Relaxed point defects in NaKSiPtTe4 (I4/mcm)

Each is one defect in a periodic cell, named by the atoms that it adds and removes. Nearby atoms may have rearranged, and its site needn't be the most stable one. Unless it was free, the lattice is the bulk crystal's, which may come from another functional.

One Te vacancy (K8Na8Pt8Si8Te31, charge -2), loosely relaxed in r2SCAN+rVV10:
63
Lattice="-8.0482 -8.0482 0 8.0482 -8.0482 0 0 0 14.514" pbc="T T T"
K -0.109 -15.938 0.003
K -3.855 -12.185 0.01
Pt 3.963 -8.104 0.037
Pt -4.005 -8.023 0.021
Pt 0.012 -4.01 0.011
K 3.724 -11.973 0.097
K 0.085 -8.307 0.079
Te -2.681 -9.323 1.949
Te 2.681 -6.808 1.949
Te -5.314 -6.712 1.919
Te -1.29 -5.311 1.903
Te 1.337 -2.703 1.92
Te -1.135 -13.237 2
Te 5.265 -9.387 1.976
Si 0.465 -11.702 3.328
Na -0.023 -15.832 3.63
Na -3.728 -12.092 3.621
Si -3.972 -7.975 3.643
Si 0.028 -4.015 3.618
Si 3.984 -8.072 3.7
Na 3.9 -12.047 3.752
Na -0.001 -8.084 3.762
Te -1.201 -10.752 5.206
Te 1.325 -13.333 5.282
Te 2.641 -9.421 5.315
Te -5.274 -9.305 5.328
Te -1.277 -2.703 5.327
Te 5.292 -6.779 5.414
Te -2.683 -6.697 5.388
Te 1.327 -5.295 5.364
K 0.032 -16.04 7.228
K -3.941 -12.032 7.216
Pt 0.031 -12.041 7.169
K 3.999 -12.073 7.278
K 0.007 -8.072 7.271
Pt 3.966 -8.111 7.278
Pt -3.987 -8.019 7.282
Pt 0.013 -4.01 7.266
Te 1.296 -13.378 9.12
Te -1.307 -10.755 9.085
Te 2.69 -9.394 9.197
Te -5.306 -9.339 9.16
Te 5.289 -6.791 9.197
Te -2.696 -6.734 9.236
Te 1.314 -5.307 9.204
Te -1.29 -2.709 9.167
Si -0.081 -12.122 10.829
Na 4.043 -4.05 10.845
Na 3.888 -12.056 10.932
Na 0.024 -8.173 10.918
Si -4.02 -8.065 10.913
Si 4 -8.091 10.912
Na 8.014 -8.014 10.855
Si -0.008 -4.007 10.912
Te -1.508 -13.558 12.276
Te 1.206 -10.854 12.567
Te -2.726 -9.363 12.639
Te -5.348 -6.753 12.599
Te 2.657 -6.804 12.619
Te -1.315 -5.316 12.618
Te 1.306 -2.708 12.625
Te 5.271 -9.409 12.657
Pt -0.115 -12.213 14.363

One Te vacancy (K8Na8Pt8Si8Te31, charge -1, atomic moments summing to 0.7 μB), relaxed in r2SCAN+rVV10:
63
Lattice="-8.0482 -8.0482 0 8.0482 -8.0482 0 0 0 14.514" pbc="T T T"
Pt 3.959 -8.104 0.043
Pt -4.01 -8.026 0.012
K 7.966 -7.983 0.019
K 4.109 -4.109 0.024
Pt 0.012 -4.009 0.012
K 3.837 -12.017 0.064
K 0.043 -8.192 0.052
Te -2.687 -9.32 1.938
Te -5.312 -6.72 1.911
Te -1.287 -5.307 1.911
Te 1.332 -2.706 1.932
Te -1.232 -13.34 2
Te 5.246 -9.401 1.982
Te 2.662 -6.817 1.952
Si 0.413 -11.767 3.258
Na -0.005 -15.916 3.633
Na -3.803 -12.065 3.627
Si -3.972 -7.979 3.64
Si 0.024 -4.015 3.632
Na 3.957 -12.058 3.748
Si 3.992 -8.056 3.696
Na -0.02 -8.028 3.76
Te 1.321 -13.323 5.235
Te -1.181 -10.768 5.153
Te -5.27 -9.308 5.328
Te -1.283 -2.7 5.333
Te 2.68 -9.375 5.37
Te 5.304 -6.765 5.413
Te -2.687 -6.703 5.387
Te 1.324 -5.299 5.37
Pt 0.037 -12.042 7.135
K 0.04 -16.044 7.225
K -3.952 -12.034 7.216
K 4.008 -12.08 7.273
K -0.008 -8.067 7.266
Pt 3.991 -8.085 7.293
Pt -3.987 -8.021 7.281
Pt 0.012 -4.006 7.266
Te 1.304 -13.365 9.106
Te -1.295 -10.758 9.063
Te 2.701 -9.378 9.21
Te -5.305 -9.344 9.158
Te 5.302 -6.783 9.201
Te -2.698 -6.734 9.235
Te 1.312 -5.304 9.203
Te -1.291 -2.707 9.167
Si -0.06 -12.102 10.803
Na 3.938 -12.078 10.919
Si -4.023 -8.065 10.906
Na -0.004 -8.123 10.911
Si 4.006 -8.082 10.921
Na 8.044 -8.047 10.859
Si -0.01 -4.005 10.908
Na 4.016 -4.034 10.86
Te -1.427 -13.488 12.39
Te 1.19 -10.865 12.625
Te -2.729 -9.361 12.632
Te -5.348 -6.754 12.593
Te 2.671 -6.789 12.62
Te -1.317 -5.312 12.617
Te 1.306 -2.709 12.622
Te 5.277 -9.395 12.657
Pt -0.156 -12.255 14.4

One Si vacancy (K8Na8Pt8Si7Te32, charge -4), relaxed in r2SCAN+rVV10:
63
Lattice="-8.0482 -8.0482 0 8.0482 -8.0482 0 0 0 14.514" pbc="T T T"
K 0.087 -8.086 0.049
K 4.015 -4.04 0.002
K -0.011 -0.025 0.019
K 4.005 -11.976 0.063
Pt 4.044 -8.021 0.077
Te -1.451 -13.538 1.59
Te 1.348 -10.744 1.766
Te -5.311 -6.746 1.816
Te -2.699 -9.359 1.86
Te -1.285 -5.33 1.877
Te 1.309 -2.744 1.931
Te 5.34 -9.331 2.025
Te 2.731 -6.736 2.002
Si -4.02 -8.039 3.548
Na -0.001 -15.244 3.631
Na -3.257 -12.126 3.577
Na 0.008 -8.751 3.629
Si 0 -4.057 3.627
Na 3.258 -12.122 3.681
Si 4.02 -8.038 3.707
Te -5.339 -9.328 5.234
Te -2.733 -6.737 5.256
Te -1.306 -2.748 5.327
Te 2.704 -9.357 5.4
Te 5.308 -6.748 5.443
Te 1.283 -5.329 5.38
Te -1.349 -10.742 5.486
Te 1.45 -13.533 5.665
K -4.007 -11.978 7.192
K -0.087 -8.085 7.206
Pt -4.044 -8.02 7.185
K 0.012 -0.022 7.235
Pt 0.027 -12.075 7.312
Pt 4.007 -8.062 7.329
K -4.014 -4.039 7.255
Pt -0.013 -4.023 7.265
Te -5.341 -9.339 9.1
Te -2.716 -6.725 9.126
Te 1.331 -13.368 9.241
Te -1.317 -10.727 9.165
Te 2.703 -9.358 9.24
Te 5.327 -6.742 9.235
Te 1.315 -5.323 9.197
Te -1.313 -2.705 9.18
Si -4.022 -8.052 10.816
Na 0.003 -15.946 10.882
Na -3.883 -12.061 10.851
Na 3.884 -12.06 10.922
Si 0 -12.013 10.882
Na -0.001 -8.175 10.886
Si 0.001 -4.005 10.883
Si 4.023 -8.051 10.95
Te -1.327 -13.367 12.525
Te -2.708 -9.356 12.531
Te -5.321 -6.746 12.534
Te 1.313 -10.73 12.603
Te 2.721 -6.729 12.644
Te -1.311 -5.319 12.573
Te 1.312 -2.709 12.59
Te 5.338 -9.336 12.669
Pt -4.006 -8.061 14.448
Pt -0.03 -12.077 14.458
Pt 0.016 -4.024 14.51

One Si vacancy (K8Na8Pt8Si7Te32, charge -3, atomic moments summing to 0.6 μB), relaxed in r2SCAN+rVV10:
63
Lattice="-8.0482 -8.0482 0 8.0482 -8.0482 0 0 0 14.514" pbc="T T T"
Pt -0.059 -12.047 0.035
K -0.023 -0.069 0.035
K 3.836 -11.965 0.116
K 0.083 -8.145 0.068
Pt 3.987 -8.065 0.081
Te -1.574 -13.583 1.542
Te -2.716 -9.348 1.825
Te -5.33 -6.751 1.834
Te -1.282 -5.328 1.869
Te 1.307 -2.761 1.936
Te 5.267 -9.393 2.02
Te 2.691 -6.768 2
Te 1.065 -10.858 2.099
Na -3.446 -12.116 3.529
Si -4.007 -8.048 3.541
Na 0.001 -15.113 3.629
Na 0.001 -8.247 3.628
Si 0.001 -4.063 3.634
Na 3.445 -12.116 3.728
Si 4.009 -8.047 3.711
Te -1.065 -10.857 5.156
Te -5.263 -9.39 5.236
Te -2.694 -6.772 5.257
Te -1.315 -2.752 5.321
Te 2.72 -9.344 5.43
Te 5.329 -6.752 5.423
Te 1.294 -5.337 5.387
Te 1.575 -13.584 5.715
K -3.836 -11.965 7.139
Pt 0.06 -12.046 7.22
Pt -3.987 -8.065 7.18
K -0.083 -8.145 7.188
K 0.023 -0.068 7.221
Pt 4.047 -8.054 7.338
K -3.953 -4.012 7.298
Pt -0.015 -4.03 7.262
Te -1.289 -10.717 9.14
Te -5.309 -9.361 9.085
Te -2.705 -6.74 9.133
Te 1.314 -13.326 9.192
Te 2.724 -9.353 9.239
Te 1.322 -5.328 9.182
Te -1.291 -2.715 9.19
Te 5.355 -6.738 9.261
Na -3.922 -12.051 10.831
Si -4.028 -8.053 10.814
Na 0.001 -15.961 10.885
Si 0.001 -12.012 10.885
Na 3.923 -12.05 10.939
Na -0.001 -8.109 10.885
Si -0.001 -4.038 10.89
Si 4.029 -8.053 10.956
Te -2.725 -9.351 12.533
Te -5.353 -6.74 12.511
Te -1.313 -13.326 12.577
Te 1.291 -10.716 12.63
Te 2.707 -6.742 12.639
Te -1.33 -5.336 12.589
Te 1.299 -2.709 12.58
Te 5.308 -9.359 12.687
Pt -4.046 -8.054 14.436
Pt 0.016 -4.029 14.495
K 3.954 -4.012 14.472

One Pt vacancy (K8Na8Pt7Si8Te32, charge -2), relaxed in r2SCAN+rVV10:
63
Lattice="-8.0482 -8.0482 0 8.0482 -8.0482 0 0 0 14.514" pbc="T T T"
K -0.082 -15.971 0.006
K -3.896 -12.158 0.006
Pt -4.029 -8.048 0.002
Pt -0.004 -4.028 0.003
Te 5.323 -9.353 1.935
Te -2.724 -9.34 1.934
Te 2.716 -6.754 1.901
Te -5.328 -6.74 1.894
Te -1.31 -5.346 1.884
Te 1.311 -2.733 1.925
Te -1.455 -13.533 2.146
Te 1.431 -10.643 2.118
Si -0.001 -12.086 3.514
Na -3.934 -12.156 3.65
Na 3.923 -11.98 3.645
Na 0.087 -8.151 3.641
Si -4.031 -8.022 3.628
Si -0.004 -4.057 3.609
Na -0.087 -16.007 3.651
Si 4.013 -8.041 3.654
Te 1.283 -13.351 5.333
Te -1.288 -10.791 5.305
Te -5.336 -9.339 5.322
Te -1.304 -2.741 5.316
Te 2.716 -9.347 5.369
Te -2.733 -6.74 5.357
Te 5.323 -6.745 5.366
Te 1.291 -5.333 5.358
K 0.001 -16.053 7.254
K -3.985 -12.072 7.252
Pt 0 -12.071 7.26
K 3.985 -12.073 7.262
K -0.004 -8.089 7.26
Pt -4.026 -8.049 7.26
Pt 4.023 -8.049 7.251
Pt -0.001 -4.025 7.261
Te 2.729 -9.348 9.146
Te 5.324 -6.756 9.142
Te 1.292 -13.358 9.207
Te -1.289 -10.787 9.181
Te -5.322 -9.36 9.158
Te -2.714 -6.757 9.193
Te 1.308 -5.314 9.197
Te -1.299 -2.713 9.155
Na -0.088 -15.996 10.87
Na -3.924 -12.164 10.866
Na 3.932 -11.988 10.865
Si -4.021 -8.076 10.884
Na 0.087 -8.137 10.862
Si 4.034 -8.057 10.865
Si -0.001 -3.996 10.897
Si 0 -12.059 10.993
Te -1.432 -13.502 12.39
Te 1.45 -10.613 12.368
Te -2.729 -9.356 12.622
Te 5.334 -9.348 12.613
Te -5.331 -6.761 12.577
Te 2.721 -6.742 12.578
Te -1.312 -5.316 12.586
Te 1.299 -2.714 12.63
K 3.895 -11.99 14.507
K 0.076 -8.174 14.509
Pt 4.024 -8.049 14.511

One Pt vacancy (K8Na8Pt7Si8Te32, charge -1, atomic moments summing to 0.6 μB), relaxed in r2SCAN+rVV10:
63
Lattice="-8.0482 -8.0482 0 8.0482 -8.0482 0 0 0 14.514" pbc="T T T"
K 3.926 -12.019 0.009
K 0.054 -8.143 0.009
Pt 4.023 -8.049 0.002
Pt -0.003 -4.026 0.002
Te -2.727 -9.336 1.933
Te 5.337 -9.338 1.929
Te -5.323 -6.749 1.895
Te 2.73 -6.737 1.897
Te -1.303 -5.339 1.894
Te 1.316 -2.733 1.926
Te -1.382 -13.458 2.045
Te 1.441 -10.639 2.177
Na -0.069 -16.007 3.637
Na -3.929 -12.137 3.631
Si -0.005 -12.091 3.58
Si -4.028 -8.024 3.636
Si 4.04 -8.014 3.636
Si 0.004 -4.049 3.617
Na 3.979 -12.038 3.653
Na 0.03 -8.101 3.653
Te -1.31 -10.775 5.323
Te -5.34 -9.344 5.319
Te 2.727 -9.332 5.315
Te -1.306 -2.736 5.317
Te 1.297 -13.376 5.351
Te -2.725 -6.735 5.358
Te 5.323 -6.749 5.382
Te 1.3 -5.332 5.356
Pt -0.001 -12.072 7.246
K 0.002 -16.07 7.258
K -3.999 -12.076 7.255
K 3.998 -12.068 7.255
K -0.003 -8.074 7.256
Pt -4.027 -8.05 7.252
Pt 4.024 -8.049 7.26
Pt -0.001 -4.025 7.257
Te 2.72 -9.352 9.132
Te 1.299 -13.359 9.186
Te -1.292 -10.776 9.156
Te -5.32 -9.358 9.157
Te -2.719 -6.763 9.195
Te 5.324 -6.761 9.199
Te 1.304 -5.315 9.195
Te -1.303 -2.716 9.156
Na -0.029 -16.047 10.864
Na -3.981 -12.106 10.861
Si 0 -12.054 10.938
Na 3.926 -12.009 10.88
Si -4.024 -8.075 10.889
Na 0.068 -8.139 10.875
Si 4.006 -8.083 10.873
Si -0.008 -4.002 10.894
Te -1.445 -13.508 12.338
Te 1.381 -10.687 12.468
Te -2.72 -9.358 12.62
Te 5.311 -9.358 12.616
Te -5.334 -6.755 12.581
Te 2.713 -6.761 12.584
Te -1.319 -5.316 12.588
Te 1.296 -2.717 12.621
K -0.059 -16.002 14.506
K -3.929 -12.129 14.505
Pt -4.027 -8.051 14.507

One interstitial Te atom (K8Na8Pt8Si8Te33, charge -2), relaxed in r2SCAN+rVV10:
65
Lattice="-8.0482 -8.0482 0 8.0482 -8.0482 0 0 0 14.514" pbc="T T T"
K -3.996 -11.839 0.008
K -4.008 -4.069 0.002
Pt -0.111 -4.261 0.149
Te -5.875 -8.742 1.174
Te 2.806 -6.778 1.791
Te -1.378 -13.271 1.93
Te 1.219 -10.706 1.904
Te 5.399 -9.409 1.889
Te -2.556 -9.25 1.977
Te -1.43 -5.587 2.011
Te 1.231 -3.28 2.158
Te -5.311 -5.816 2.488
Si -4.242 -7.923 3.384
Na 0.199 -15.806 3.486
Si 4.074 -8.047 3.543
Na -3.912 -11.875 3.613
Si -0.006 -12.037 3.667
Na -0.069 -8.088 3.693
Na -3.675 -3.758 3.803
Si -0.171 -4.432 3.877
Te -5.401 -9.295 5.224
Te 2.742 -9.342 5.24
Te -2.771 -6.84 5.324
Te 5.342 -6.737 5.277
Te 1.262 -13.272 5.441
Te -1.36 -10.747 5.362
Te -1.255 -2.806 5.475
Te 1.268 -5.533 5.613
Pt -4.097 -8.087 7.186
K -8.045 -8.046 7.21
Pt 4.023 -8.024 7.179
K -4.017 -4.056 7.249
K 3.962 -3.972 7.239
Pt -0.129 -12.05 7.299
K -0.105 -8.13 7.29
Pt 0.015 -4.082 7.433
Te 2.69 -9.342 9.048
Te -2.756 -6.709 9.062
Te 5.313 -6.738 9.132
Te 1.243 -13.347 9.19
Te -1.4 -10.694 9.207
Te -5.385 -9.366 9.155
Te -1.27 -2.704 9.271
Te 1.316 -5.313 9.385
Na -7.918 -8.076 10.826
Si -3.964 -8.079 10.787
Si 3.979 -8.074 10.794
Na 0.014 -7.972 10.844
Si -0.043 -11.992 10.856
Na -4.114 -11.938 10.893
Na -4.034 -4.201 10.885
Si -0.027 -3.986 11.073
Te -2.442 -9.418 12.267
Te -1.427 -13.254 12.521
Te 5.223 -9.478 12.46
Te 1.322 -10.81 12.613
Te -5.24 -6.91 12.605
Te 2.744 -6.779 12.565
Te -1.405 -5.414 12.613
Te 1.179 -2.706 12.887
Pt -3.771 -8.359 14.283
K 7.517 -7.794 14.282
Pt 4.027 -8.178 14.443
Pt -0.103 -12.002 14.499
K -0.001 -8.048 14.47

One interstitial Te atom (K8Na8Pt8Si8Te33, charge -1, atomic moments summing to 0.6 μB), relaxed in r2SCAN+rVV10:
65
Lattice="-8.0482 -8.0482 0 8.0482 -8.0482 0 0 0 14.514" pbc="T T T"
Pt -0.078 -12.04 -0.001
Te -6.078 -8.564 1.54
Te 2.784 -6.836 1.793
Te -1.341 -13.31 1.943
Te 1.226 -10.718 1.909
Te 5.393 -9.414 1.88
Te 1.359 -3.337 1.857
Te -2.671 -9.314 2.028
Te -1.392 -5.536 1.963
Te -5.232 -5.876 2.508
Si 4.075 -8.061 3.552
Si -4.067 -7.838 3.6
Na -0.064 -15.807 3.714
Si -0.014 -12.023 3.678
Na -3.902 -11.916 3.659
Na -0.043 -8.092 3.662
Si -0.044 -4.307 3.714
Na -3.64 -3.72 3.791
Te 2.758 -9.362 5.254
Te -5.328 -9.202 5.324
Te 5.32 -6.726 5.295
Te -1.138 -2.711 5.323
Te -1.351 -10.708 5.368
Te -2.629 -6.742 5.442
Te 1.249 -13.241 5.474
Te 1.359 -5.429 5.453
Pt 4.026 -8.037 7.19
K -3.954 -4.036 7.248
K 0.022 -16.042 7.26
K -4.045 -11.98 7.26
Pt -0.112 -11.981 7.318
K -0.018 -8.064 7.291
Pt -4.01 -8.026 7.279
Pt 0.08 -4.03 7.298
Te 2.697 -9.365 9.049
Te 5.306 -6.735 9.139
Te -1.264 -2.703 9.144
Te 1.249 -13.319 9.19
Te -5.364 -9.327 9.176
Te -2.741 -6.7 9.208
Te -1.395 -10.65 9.251
Te 1.321 -5.33 9.253
Na -7.953 -8.064 10.812
Si 3.973 -8.085 10.788
Na -4.112 -11.975 10.866
Si -0.04 -11.989 10.869
Si -4.015 -8.077 10.885
Na -0.02 -8.032 10.858
Na -4.122 -4.146 10.862
Si -0.066 -4.043 10.919
Te -2.583 -9.459 12.423
Te 5.216 -9.501 12.438
Te -1.389 -13.293 12.521
Te -1.449 -5.438 12.497
Te 1.309 -10.804 12.63
Te 2.708 -6.816 12.55
Te -5.361 -6.964 12.691
Te 1.175 -2.782 12.689
K 7.516 -7.887 14.223
K -3.943 -12.046 14.449
Pt -4.076 -8.564 14.414
Pt 4.017 -8.2 14.428
K -0.07 -8.078 14.471
Pt -0.116 -4.304 14.496
K -4.015 -4.075 14.479

One interstitial K atom (K9Na8Pt8Si8Te32, charge +1), loosely relaxed in r2SCAN+rVV10:
65
Lattice="-8.0482 -8.0482 0 8.0482 -8.0482 0 0 0 14.514" pbc="T T T"
Pt 4.084 -8.017 0.126
Te -1.186 -13.231 1.652
Te 1.489 -10.682 1.759
Te -1.311 -5.365 1.84
Te 1.395 -2.927 1.785
Te -2.648 -9.385 1.901
Te -5.14 -6.729 1.854
Te 2.748 -6.718 1.989
Te 5.373 -9.234 2.101
Si 0.165 -11.966 3.427
K -7.597 -8.405 3.451
Si -3.887 -8.039 3.622
Na 0.014 -8.029 3.607
Si 0.005 -4.085 3.557
Na -3.904 -4.006 3.583
Na 3.918 -3.926 3.597
Si 3.896 -8.053 3.779
Na -1.171 -14.385 4.135
Te 1.408 -13.36 5.199
Te -1.276 -10.89 5.185
Te 1.296 -5.325 5.31
Te -1.281 -2.755 5.291
Te 2.622 -9.531 5.385
Te -5.144 -9.384 5.361
Te -2.604 -6.751 5.36
Te 4.811 -6.73 5.735
Pt 0.057 -12.145 7.118
Pt 0.014 -4.051 7.215
K -4.065 -11.981 7.343
Pt -3.9 -8.057 7.262
K 0.061 -8.116 7.266
K -3.963 -4.094 7.268
K -0.013 -0.051 7.263
Pt 3.82 -8.296 7.463
Te -1.259 -10.851 9.013
Te 1.343 -13.463 9.058
Te -5.268 -9.332 9.144
Te 1.347 -5.37 9.134
Te -1.265 -2.74 9.13
Te -2.622 -6.79 9.207
Te 5.248 -6.915 9.269
Te 2.698 -9.592 9.407
Si 0.084 -12.087 10.735
Si 0.035 -4.056 10.819
Si -3.951 -8.103 10.886
Na 0.042 -8.079 10.863
Na -3.941 -4.169 10.865
Na 4.039 -4.111 10.877
Na 0.045 -0.05 10.856
Si 4.032 -8.2 11.038
Te 1.407 -10.765 12.428
Te -1.188 -13.363 12.474
Te -1.293 -5.385 12.485
Te -2.653 -9.427 12.577
Te -5.266 -6.784 12.563
Te 1.33 -2.793 12.557
Te 2.757 -6.79 12.667
Te 5.418 -9.351 12.777
Pt 0.16 -12 14.336
K -3.961 -12.105 14.432
Pt 0.018 -4.141 14.424
K -3.93 -4.028 14.448
K -7.922 -8.06 14.455
Pt -3.915 -8.079 14.475
K 0.028 -8.047 14.467

One interstitial Na atom (K8Na9Pt8Si8Te32, charge +1), relaxed in r2SCAN+rVV10:
65
Lattice="-8.0482 -8.0482 0 8.0482 -8.0482 0 0 0 14.514" pbc="T T T"
Pt 0.012 -12.134 0.016
K 3.934 -11.943 0.023
Pt -4.377 -8.411 0.007
K 0.384 -8.31 0.027
K 7.966 -8.09 0.008
Pt 3.984 -8.02 0.014
K 3.992 -4.126 0.012
Pt 0.109 -3.874 0
Te -1.315 -13.42 1.907
Te -2.752 -9.43 1.922
Te 5.295 -9.325 1.942
Te -5.371 -6.809 1.881
Te -1.191 -5.142 1.913
Te 1.321 -10.876 1.988
Te 2.712 -6.724 1.959
Te 1.399 -2.639 1.977
Si -4.021 -8.048 3.62
Na -0.016 -16.078 3.655
Si -0.021 -12.164 3.663
Na -3.985 -12.091 3.671
Na 4.072 -12.012 3.688
Na 0.03 -8.036 3.681
Si 4.015 -8.03 3.668
Si 0.108 -3.946 3.692
Te -1.296 -10.808 5.339
Te 2.713 -9.362 5.35
Te -2.692 -6.734 5.301
Te -1.289 -2.699 5.344
Te 1.31 -13.416 5.379
Te -5.289 -9.336 5.356
Te 5.329 -6.754 5.38
Te 1.326 -5.325 5.384
K -3.991 -12.09 7.267
Pt 0.015 -12.099 7.273
K -0.02 -8.061 7.265
Pt 4.024 -8.063 7.273
K -8.039 -8.044 7.267
Pt -3.959 -8.025 7.256
K -4.008 -4.062 7.272
Pt 0.006 -4.019 7.263
Te -5.282 -9.353 9.113
Te -1.292 -2.687 9.144
Te 1.316 -13.412 9.199
Te -1.286 -10.796 9.174
Te 2.717 -9.371 9.16
Te 5.328 -6.768 9.207
Te 1.327 -5.319 9.179
Te -2.685 -6.757 9.25
Na 0.058 -8.063 10.849
Si 0.101 -3.9 10.827
Na -0.021 -16.071 10.875
Si -0.021 -12.126 10.882
Na 4.047 -12.047 10.867
Si -4.028 -8.102 10.892
Si 4.005 -8.075 10.887
Na 4.067 -4.067 10.862
Te -1.321 -13.413 12.603
Te 1.31 -10.868 12.591
Te -2.78 -9.458 12.635
Te 5.281 -9.344 12.638
Te -5.383 -6.83 12.598
Te 2.693 -6.735 12.56
Te -1.207 -5.124 12.571
Te 1.393 -2.627 12.571
Na -2.329 -6.879 14.484

One interstitial Si atom (K8Na8Pt8Si9Te32, charge +2), relaxed in r2SCAN+rVV10:
65
Lattice="-8.0482 -8.0482 0 8.0482 -8.0482 0 0 0 14.514" pbc="T T T"
Pt -0.014 -12.067 0.031
K 4.019 -12.014 0.028
Si -5.681 -8.984 0.041
K 0.156 -8.05 0.031
Pt -3.631 -8.034 0.021
Pt 3.968 -8.035 0.021
K 7.505 -7.886 0.014
K 4.074 -4.076 0.02
Pt -0.057 -3.991 0.027
Te -5.226 -6.807 1.874
Te 2.718 -6.688 1.93
Te -1.324 -5.339 1.901
Te -1.308 -13.338 1.964
Te 1.333 -10.808 1.957
Te -2.537 -9.401 2.049
Te 5.231 -9.366 1.979
Te 1.219 -2.692 1.956
Si 0.017 -12.075 3.679
Na 3.992 -11.95 3.726
Si -3.982 -8.115 3.691
Na 7.885 -8.092 3.715
Na 0.089 -8.028 3.691
Si 3.98 -8 3.669
Si -0.068 -4.096 3.704
Na 4.034 -4.111 3.71
Te -5.367 -9.379 5.336
Te 1.297 -13.39 5.38
Te -1.3 -10.765 5.361
Te 2.673 -9.309 5.358
Te -2.784 -6.732 5.39
Te 5.308 -6.737 5.386
Te 1.272 -5.351 5.406
Te -1.359 -2.739 5.364
Pt 0.005 -12.08 7.287
K 3.949 -12.036 7.282
Pt -4.085 -8.058 7.277
K -0.058 -8.032 7.282
Pt 3.988 -8.022 7.28
K 8.034 -8.034 7.282
Pt -0.029 -4.02 7.281
K 4.021 -4.024 7.278
Te 1.303 -13.38 9.23
Te -1.299 -10.754 9.169
Te -5.351 -9.387 9.196
Te 2.66 -9.306 9.167
Te -2.776 -6.737 9.191
Te 5.308 -6.737 9.203
Te 1.278 -5.308 9.216
Te -1.35 -2.71 9.158
Na 3.998 -11.946 10.84
Na 4.037 -4.095 10.835
Si 0.009 -12.028 10.89
Si -3.977 -8.141 10.867
Na 7.89 -8.052 10.855
Na 0.079 -7.997 10.875
Si 3.963 -8.024 10.884
Si -0.084 -4.026 10.87
Te -2.542 -9.402 12.548
Te -1.32 -13.32 12.576
Te 1.317 -10.796 12.647
Te 5.205 -9.37 12.598
Te -5.244 -6.812 12.642
Te 2.701 -6.692 12.602
Te -1.344 -5.311 12.633
Te 1.188 -2.65 12.649

One interstitial Pt atom (K8Na8Pt9Si8Te32, charge +2), loosely relaxed in r2SCAN+rVV10:
65
Lattice="-8.0482 -8.0482 0 8.0482 -8.0482 0 0 0 14.514" pbc="T T T"
K 0.756 -8.37 0.001
Pt -4.46 -8.029 0.002
Pt 4.045 -7.977 0.012
Te -1.437 -5.045 1.717
Te -2.684 -8.975 1.754
Te -1.382 -13.323 1.875
Te 5.284 -9.363 1.917
Te 1.261 -10.846 2.009
Te -5.598 -6.696 1.977
Te 2.792 -6.637 1.95
Te 1.402 -2.698 1.99
Si 4.041 -8.038 3.637
Si -4.063 -7.853 3.615
Si 0.148 -4.133 3.639
Si -0.068 -12.153 3.667
Na 3.885 -12.011 3.685
Na 0.144 -8.138 3.709
Na 4.098 -4.133 3.716
Na -0.062 -0.083 3.665
Te -1.346 -10.775 5.307
Te 2.74 -9.373 5.321
Te -5.18 -9.342 5.306
Te -2.703 -6.658 5.33
Te -1.237 -2.861 5.3
Te 1.241 -13.421 5.391
Te 5.391 -6.846 5.379
Te 1.37 -5.455 5.369
Pt -0.047 -12.063 7.25
K 4.006 -12.077 7.255
K -0.037 -8.126 7.255
Pt 4.068 -8.131 7.267
Pt -3.906 -8.041 7.261
Pt 0.045 -4.157 7.253
K 4.097 -4.111 7.253
K 0.089 -0.14 7.252
Te 1.243 -13.407 9.141
Te -1.337 -10.759 9.171
Te -5.188 -9.367 9.165
Te 2.728 -9.404 9.152
Te 5.408 -6.851 9.172
Te -2.679 -6.673 9.21
Te 1.379 -5.433 9.184
Te -1.218 -2.836 9.178
Si -0.068 -12.113 10.837
Na 3.887 -12.021 10.829
Na 0.144 -8.118 10.816
Na 4.101 -4.128 10.774
Si 4.029 -8.089 10.858
Si -4.063 -7.901 10.879
Si 0.149 -4.082 10.875
Na -0.065 -0.069 10.853
Te 1.252 -10.825 12.522
Te -5.588 -6.719 12.499
Te 2.789 -6.671 12.531
Te 1.404 -2.667 12.538
Te -1.399 -13.319 12.588
Te 5.25 -9.368 12.63
Te -1.453 -5.052 12.75
Te -2.691 -8.98 12.778
K 3.758 -12.076 14.508
K -3.993 -11.97 14.504
Pt -0.046 -12.047 14.502
K 7.908 -8.074 14.508
Pt -1.848 -7.016 14.511
Pt 0.007 -3.763 14.5

One interstitial Pt atom (K8Na8Pt9Si8Te32, charge +1, atomic moments summing to 0.7 μB), loosely relaxed in r2SCAN+rVV10:
65
Lattice="-8.0482 -8.0482 0 8.0482 -8.0482 0 0 0 14.514" pbc="T T T"
Pt -4.446 -8.065 0.022
Pt 4.049 -7.98 -0.001
Pt -1.891 -7.089 0.053
Te -1.363 -5.093 1.704
Te -2.746 -9.11 1.834
Te -1.367 -13.329 1.871
Te 5.278 -9.355 1.921
Te 2.798 -6.652 1.943
Te 1.296 -10.862 1.995
Te -5.579 -6.722 2
Te 1.407 -2.674 1.998
Na 0.08 -8.115 3.647
Si 4.036 -8.033 3.646
Si -4.09 -7.931 3.638
Si 0.118 -4.112 3.617
Na -0.068 -0.082 3.648
Si -0.059 -12.141 3.656
Na 3.948 -12.04 3.663
Na 4.07 -4.072 3.674
Te -1.347 -10.757 5.292
Te 2.721 -9.367 5.322
Te -2.713 -6.685 5.316
Te 1.348 -5.43 5.35
Te -1.251 -2.835 5.284
Te 1.243 -13.399 5.394
Te -5.236 -9.35 5.365
Te 5.378 -6.809 5.375
Pt -0.053 -12.047 7.247
Pt 0.037 -4.116 7.239
K -0.033 -8.095 7.258
Pt 4.051 -8.102 7.257
Pt -3.921 -8.028 7.279
K 4.081 -4.087 7.251
K -4.034 -4.033 7.254
K 0.054 -0.091 7.254
Te 1.248 -13.385 9.142
Te -1.239 -2.776 9.128
Te -1.331 -10.74 9.175
Te -5.21 -9.36 9.155
Te 2.728 -9.381 9.155
Te 5.384 -6.822 9.179
Te -2.682 -6.682 9.236
Te 1.371 -5.382 9.172
Si -0.059 -12.096 10.844
Na 3.971 -12.053 10.849
Na 4.063 -4.065 10.803
Si 4.034 -8.084 10.871
Na 7.982 -8.106 10.861
Si -4.051 -7.958 10.9
Na 0.096 -8.044 10.871
Si 0.105 -4.021 10.85
Te 1.29 -10.839 12.528
Te -5.553 -6.732 12.506
Te 2.784 -6.669 12.531
Te 1.4 -2.637 12.514
Te -1.392 -13.319 12.585
Te 5.263 -9.385 12.629
Te -1.329 -5.139 12.717
Te -2.717 -9.082 12.769
Pt -0.021 -12.061 14.497
K 3.843 -12.143 14.499
K -4.022 -11.979 14.505
K 0.729 -8.364 14.51
K 7.936 -8.088 14.508
Pt 0.076 -3.795 14.493
